Relaxed surfaces of BaBiSr2F4 (P4/mmm)

Miller indices refer to the conventional cell with roughly a = 4.2 Å, c = 10.2 Å. A slab's termination, or an adsorbate's site, needn't be the most stable one. Unless it was free, the lattice is the bulk crystal's, which may come from another functional.

A (101) slab (6 Ba, 6 Bi, 24 F and 12 Sr atoms), relaxed in r2SCAN:
48
Lattice="8.3258 0 0 0 11.1678 0 0 0 27.3887" pbc="T T F"
F 4.163 0.876 8.405
F 0 0.666 8.482
Bi 0 4.49 8.658
Sr 2.045 1.899 9.105
Sr 6.281 1.899 9.105
F 2.123 8.195 9.355
F 6.203 8.195 9.355
Ba 0 9.572 9.723
Ba 4.163 9.675 9.716
F 2.073 11.075 10.45
F 6.253 11.075 10.45
Sr 2.059 6.147 10.696
Sr 6.267 6.147 10.696
F 4.163 7.371 11.105
F 0 7.414 11.234
Bi 0 3.319 11.628
Bi 4.163 3.279 11.72
F 0 10.334 12.302
F 4.163 10.327 12.291
Sr 2.078 0.461 12.878
Sr 6.248 0.461 12.878
F 2.068 6.566 13.134
F 6.258 6.566 13.134
Ba 4.163 8.045 13.653
Ba 0 8.084 13.736
F 2.095 9.562 14.255
F 6.231 9.562 14.255
Sr 2.085 4.5 14.511
Sr 6.24 4.5 14.511
F 0 5.801 15.097
F 4.163 5.794 15.087
Bi 0 1.681 15.669
Bi 4.163 1.641 15.761
F 4.163 8.714 16.155
F 0 8.757 16.284
Sr 2.104 9.982 16.693
Sr 6.222 9.982 16.693
F 2.09 5.054 16.938
F 6.235 5.054 16.938
Ba 0 6.454 17.672
Ba 4.163 6.557 17.666
F 2.04 7.934 18.034
F 6.286 7.934 18.034
Sr 2.118 3.062 18.284
Sr 6.208 3.062 18.284
Bi 4.163 0.471 18.731
F 4.163 4.295 18.907
F 0 4.085 18.983

A (101) slab (3 Ba, 3 Bi, 12 F and 6 Sr atoms), relaxed in r2SCAN with the first 10 atoms held:
24
Lattice="4.1629 0 0 0 11.1678 0 0 0 26.7873" pbc="T T F"
F 0 7.343 11.162
Bi 0 3.256 11.763
F 0 10.337 12.364
Sr 2.081 0.461 12.883
F 2.081 6.567 13.093
Ba 0 8.064 13.694
F 2.081 9.561 14.296
Sr 2.081 4.5 14.505
F 0 5.792 15.024
Bi 0 1.705 15.626
F 0 0.517 8.348
Bi 0 4.301 8.801
Sr 2.081 1.693 8.945
F 2.081 8.169 9.339
Ba 0 9.536 9.731
F 2.081 11.01 10.49
Sr 2.081 6.133 10.657
F 0 8.834 16.271
Sr 2.081 10.109 16.612
F 2.081 5.133 16.94
Ba 0 6.552 17.622
Sr 2.081 3.028 18.049
F 2.081 8.049 18.042
F 0 4.111 18.82

A (102) slab (4 Ba, 4 Bi, 16 F and 8 Sr atoms), relaxed in r2SCAN with the first 14 atoms held:
32
Lattice="4.1629 0 0 0 13.2932 0 0 0 27.5565" pbc="T T F"
F 0 8.033 11.543
Sr 2.081 1.825 11.896
Ba 0 5.471 12.156
Bi 0 12.118 12.156
Sr 2.081 9.118 12.415
F 0 2.91 12.768
F 2.081 6.729 13.166
F 2.081 1.606 14.391
F 0 5.425 14.789
Sr 2.081 12.511 15.141
Ba 0 2.864 15.401
Bi 0 9.511 15.401
Sr 2.081 6.51 15.661
F 0 0.303 16.013
F 2.081 6.732 8.039
F 0 10.671 8.292
Sr 2.081 4.358 8.796
Bi 0 1.397 8.94
Ba 0 8.121 8.854
Sr 2.081 11.727 9.149
F 0 5.47 9.483
F 2.081 9.322 9.901
F 2.081 4.233 11.187
F 2.081 4.102 16.37
F 2.081 12.307 17.656
F 0 2.865 18.073
Sr 2.081 9.902 18.408
Bi 0 6.939 18.617
Ba 0 0.214 18.702
Sr 2.081 3.978 18.76
F 0 10.957 19.264
F 2.081 1.603 19.517

A (201) slab (12 Ba, 12 Bi, 48 F and 24 Sr atoms), relaxed in r2SCAN with the first 34 atoms held:
96
Lattice="8.3258 0 0 0 21.1398 0 0 0 28.0442" pbc="T T F"
Bi 0 4.26 11.981
Bi 4.163 4.26 11.981
Sr 2.081 16.964 12.41
Sr 6.244 16.964 12.41
F 2.081 7.759 12.684
F 6.244 7.759 12.684
F 0 18.329 12.684
F 4.163 18.329 12.684
Ba 0 9.34 13.002
Ba 4.163 9.34 13.002
F 0 0.352 13.319
F 4.163 0.352 13.319
F 2.081 10.922 13.319
F 6.244 10.922 13.319
Sr 2.081 1.717 13.594
Sr 6.244 1.717 13.594
Bi 0 14.42 14.022
Bi 4.163 14.42 14.022
Sr 2.081 5.984 14.451
Sr 6.244 5.984 14.451
F 0 7.349 14.725
F 4.163 7.349 14.725
F 2.081 17.919 14.725
F 6.244 17.919 14.725
Ba 0 19.5 15.042
Ba 4.163 19.5 15.042
F 0 10.512 15.36
F 4.163 10.512 15.36
F 2.081 21.082 15.36
F 6.244 21.082 15.36
Sr 2.081 11.877 15.634
Sr 6.244 11.877 15.634
Bi 0 3.44 16.063
Bi 4.163 3.44 16.063
F 0 18.465 8.44
F 4.163 18.491 8.445
F 2.122 8.578 8.626
F 6.204 8.578 8.626
Sr 2.085 17.295 8.719
Sr 6.241 17.295 8.719
Bi 0 4.856 8.783
Ba 0 10.061 8.798
Ba 4.163 10.139 8.805
F 4.163 1.293 9.171
F 2.061 11.494 9.207
F 6.265 11.494 9.207
F 0 1.126 9.292
Sr 2.055 2.431 9.688
Sr 6.271 2.431 9.688
Sr 2.069 6.89 10.391
Sr 6.257 6.89 10.391
Bi 0 15.078 10.37
Bi 4.163 15.068 10.359
F 0 8.245 10.635
F 4.163 8.195 10.573
F 2.095 18.707 10.617
F 6.23 18.707 10.617
Ba 0 20.245 10.841
Ba 4.163 20.289 10.806
F 0 11.192 11.169
F 4.163 11.196 11.174
F 2.086 0.631 11.315
F 6.239 0.631 11.315
Sr 2.073 12.556 11.416
Sr 6.253 12.556 11.416
Sr 2.09 16.285 16.628
Sr 6.236 16.285 16.628
F 2.077 7.07 16.73
F 6.249 7.07 16.73
F 0 17.644 16.87
F 4.163 17.649 16.876
Ba 0 8.552 17.238
Ba 4.163 8.595 17.203
F 2.067 10.134 17.427
F 6.258 10.134 17.427
F 4.163 20.596 17.409
F 0 20.646 17.471
Sr 2.094 0.81 17.653
Sr 6.232 0.81 17.653
Bi 0 13.772 17.685
Bi 4.163 13.763 17.674
Sr 2.108 5.27 18.356
Sr 6.218 5.27 18.356
F 4.163 6.575 18.752
F 2.102 17.347 18.838
F 6.224 17.347 18.838
F 0 6.408 18.874
Ba 0 18.702 19.239
Ba 4.163 18.78 19.246
Bi 4.163 2.845 19.262
Sr 2.078 11.546 19.325
Sr 6.248 11.546 19.325
F 2.041 20.262 19.418
F 6.284 20.262 19.418
F 0 10.35 19.599
F 4.163 10.376 19.604

A (100) slab (3 Ba, 3 Bi, 12 F and 6 Sr atoms), relaxed in r2SCAN with the first 8 atoms held:
24
Lattice="4.1629 0 0 0 10.363 0 0 0 26.2073" pbc="T T F"
Ba 0 0 12.063
F 2.081 1.613 12.063
Bi 0 5.181 12.063
F 2.081 8.75 12.063
F 0 1.613 14.144
Sr 2.081 3.005 14.144
Sr 2.081 7.358 14.144
F 0 8.75 14.144
Ba 0 0 7.716
F 2.081 1.477 7.841
F 2.081 8.886 7.841
Bi 0 5.181 8.939
F 0 1.425 9.897
Sr 2.081 2.779 9.899
Sr 2.081 7.584 9.899
F 0 8.938 9.897
F 2.081 1.568 16.214
F 2.081 8.795 16.214
Ba 0 0 16.341
Bi 0 5.181 16.367
Sr 2.081 3.051 18.069
Sr 2.081 7.312 18.069
F 0 1.83 18.371
F 0 8.533 18.371
